Relaxed surfaces of Fe3Sn (P63/mmc)

Miller indices refer to the conventional cell with roughly a = 5.4 Å, c = 4.4 Å. A slab's termination, or an adsorbate's site, needn't be the most stable one. Unless it was free, the lattice is the bulk crystal's, which may come from another functional.

A (0001) slab with C added as an adsorbate (CFe36Sn12, net moment 88.6 μB), relaxed in RPBE with the first 24 atoms held:
49
Lattice="0 9.5912 0 -8.3062 4.7956 0 0 0 20.8082" pbc="T T F"
Sn -2.769 1.599 5.54
Sn -5.537 6.394 5.54
Sn 0 6.394 5.54
Fe 0 1.489 5.973
Fe -7.017 4.051 5.973
Fe -4.058 4.051 5.973
Fe -1.479 4.051 5.973
Fe -2.769 6.285 5.973
Fe -6.827 8.847 5.973
Fe -4.248 8.847 5.973
Fe -1.29 8.847 5.973
Fe -5.537 11.08 5.973
Fe -1.262 0.729 8.022
Fe -2.769 3.338 8.022
Fe -7.044 5.524 8.022
Fe -4.031 5.524 8.022
Fe -1.506 5.524 8.022
Fe -5.537 8.134 8.022
Fe 0 8.134 8.022
Fe -6.8 10.32 8.022
Fe -4.275 10.32 8.022
Sn -5.537 3.197 8.127
Sn 0 3.197 8.127
Sn -2.769 7.993 8.127
Sn -5.537 6.4 10.18
Sn -8.301 11.187 10.18
Sn -2.774 11.187 10.18
Fe -0.011 1.452 10.274
Fe -7.043 4.079 10.274
Fe -4.032 4.079 10.274
Fe -1.516 4.06 10.274
Fe -2.758 6.248 10.274
Fe -6.804 8.86 10.313
Fe -4.271 8.86 10.313
Fe -1.252 8.855 10.274
Fe -5.537 11.053 10.313
Fe -2.799 3.311 12.322
Fe -1.468 5.512 12.322
Fe -7.035 5.564 12.322
Fe -4.04 5.564 12.322
Fe -1.301 10.308 12.322
Fe -8.276 12.902 12.322
Fe -5.537 8.032 12.388
Fe -6.888 10.371 12.388
Fe -4.187 10.371 12.388
Sn -0.056 3.165 12.717
Sn -5.537 3.262 12.717
Sn -2.713 7.96 12.717
C -5.537 9.592 13.318

A (0001) slab with C added as an adsorbate (CFe36Sn12, net moment 88 μB), relaxed in RPBE with the first 24 atoms held:
49
Lattice="0 9.5912 0 -8.3062 4.7956 0 0 0 20.8082" pbc="T T F"
Sn -2.769 1.599 5.54
Sn -5.537 6.394 5.54
Sn 0 6.394 5.54
Fe 0 1.489 5.973
Fe -7.017 4.051 5.973
Fe -4.058 4.051 5.973
Fe -1.479 4.051 5.973
Fe -2.769 6.285 5.973
Fe -6.827 8.847 5.973
Fe -4.248 8.847 5.973
Fe -1.29 8.847 5.973
Fe -5.537 11.08 5.973
Fe -1.262 0.729 8.022
Fe -2.769 3.338 8.022
Fe -7.044 5.524 8.022
Fe -4.031 5.524 8.022
Fe -1.506 5.524 8.022
Fe -5.537 8.134 8.022
Fe 0 8.134 8.022
Fe -6.8 10.32 8.022
Fe -4.275 10.32 8.022
Sn -5.537 3.197 8.127
Sn 0 3.197 8.127
Sn -2.769 7.993 8.127
Sn -2.769 1.599 10.155
Sn -5.537 6.394 10.176
Sn 0 6.394 10.176
Fe -0.016 1.475 10.306
Fe -4.039 4.044 10.306
Fe -1.499 4.044 10.306
Fe -7.073 4.084 10.276
Fe -2.769 6.219 10.276
Fe -6.77 8.879 10.276
Fe -4.252 8.867 10.306
Fe -1.286 8.867 10.306
Fe -5.522 11.067 10.306
Fe -4.082 5.511 12.327
Fe -1.456 5.511 12.327
Fe -7.03 5.575 12.327
Fe -5.501 8.096 12.327
Fe -0.037 8.096 12.327
Fe -6.814 10.37 12.327
Fe -1.296 0.748 12.394
Fe -2.769 3.299 12.394
Fe -4.241 10.34 12.394
Sn -5.6 3.233 12.72
Sn -2.769 7.921 12.72
Sn -8.244 8.028 12.72
C -2.769 1.599 13.055

A (0001) slab with O added as an adsorbate (Fe36OSn12, net moment 90.5 μB), relaxed in RPBE with the first 24 atoms held:
49
Lattice="0 9.5912 0 -8.3062 4.7956 0 0 0 20.8082" pbc="T T F"
Sn -2.769 1.599 5.54
Sn -5.537 6.394 5.54
Sn 0 6.394 5.54
Fe 0 1.489 5.973
Fe -7.017 4.051 5.973
Fe -4.058 4.051 5.973
Fe -1.479 4.051 5.973
Fe -2.769 6.285 5.973
Fe -6.827 8.847 5.973
Fe -4.248 8.847 5.973
Fe -1.29 8.847 5.973
Fe -5.537 11.08 5.973
Fe -1.262 0.729 8.022
Fe -2.769 3.338 8.022
Fe -7.044 5.524 8.022
Fe -4.031 5.524 8.022
Fe -1.506 5.524 8.022
Fe -5.537 8.134 8.022
Fe 0 8.134 8.022
Fe -6.8 10.32 8.022
Fe -4.275 10.32 8.022
Sn -5.537 3.197 8.127
Sn 0 3.197 8.127
Sn -2.769 7.993 8.127
Sn -2.759 1.593 10.179
Sn -5.547 6.388 10.179
Sn 0 6.406 10.179
Fe 0 1.461 10.334
Fe -7.041 4.065 10.334
Fe -4.017 4.053 10.268
Fe -1.502 4.086 10.268
Fe -2.787 6.248 10.268
Fe -4.289 8.849 10.268
Fe -6.804 8.881 10.268
Fe -1.265 8.861 10.334
Fe -5.519 11.043 10.268
Fe -2.719 3.307 12.313
Fe -4.082 5.497 12.313
Fe -1.504 5.582 12.313
Fe -5.587 8.103 12.313
Fe -4.224 10.293 12.313
Fe -6.802 10.378 12.313
Fe -1.386 0.8 12.397
Fe -6.92 5.596 12.397
Fe 0 7.991 12.397
Sn -5.437 3.139 12.728
Sn 0 3.313 12.728
Sn -2.869 7.935 12.728
O 0 0 13.438

A (0001) slab with O added as an adsorbate (Fe36OSn12, net moment 90.5 μB), relaxed in RPBE with the first 24 atoms held:
49
Lattice="0 9.5912 0 -8.3062 4.7956 0 0 0 20.8082" pbc="T T F"
Sn -2.769 1.599 5.54
Sn -5.537 6.394 5.54
Sn 0 6.394 5.54
Fe 0 1.489 5.973
Fe -7.017 4.051 5.973
Fe -4.058 4.051 5.973
Fe -1.479 4.051 5.973
Fe -2.769 6.285 5.973
Fe -6.827 8.847 5.973
Fe -4.248 8.847 5.973
Fe -1.29 8.847 5.973
Fe -5.537 11.08 5.973
Fe -1.262 0.729 8.022
Fe -2.769 3.338 8.022
Fe -7.044 5.524 8.022
Fe -4.031 5.524 8.022
Fe -1.506 5.524 8.022
Fe -5.537 8.134 8.022
Fe 0 8.134 8.022
Fe -6.8 10.32 8.022
Fe -4.275 10.32 8.022
Sn -5.537 3.197 8.127
Sn 0 3.197 8.127
Sn -2.769 7.993 8.127
Sn -5.537 6.394 10.149
Sn -2.769 1.599 10.172
Sn 0 6.394 10.172
Fe -7.025 4.076 10.302
Fe -4.05 4.076 10.302
Fe -1.539 4.086 10.279
Fe -8.289 6.265 10.302
Fe -2.786 6.265 10.302
Fe -6.801 8.842 10.302
Fe -4.274 8.842 10.302
Fe -1.23 8.881 10.279
Fe -5.537 11.011 10.279
Fe -1.267 0.796 12.325
Fe -2.825 3.3 12.325
Fe -1.502 5.592 12.325
Fe -6.86 10.29 12.325
Fe -4.215 10.29 12.325
Fe -8.25 12.891 12.325
Fe -7.02 5.538 12.431
Fe -4.055 5.538 12.431
Fe -5.537 8.106 12.431
Sn -0.101 3.255 12.725
Sn -2.668 8.051 12.725
Sn -5.537 12.672 12.725
O -5.537 6.396 13.355
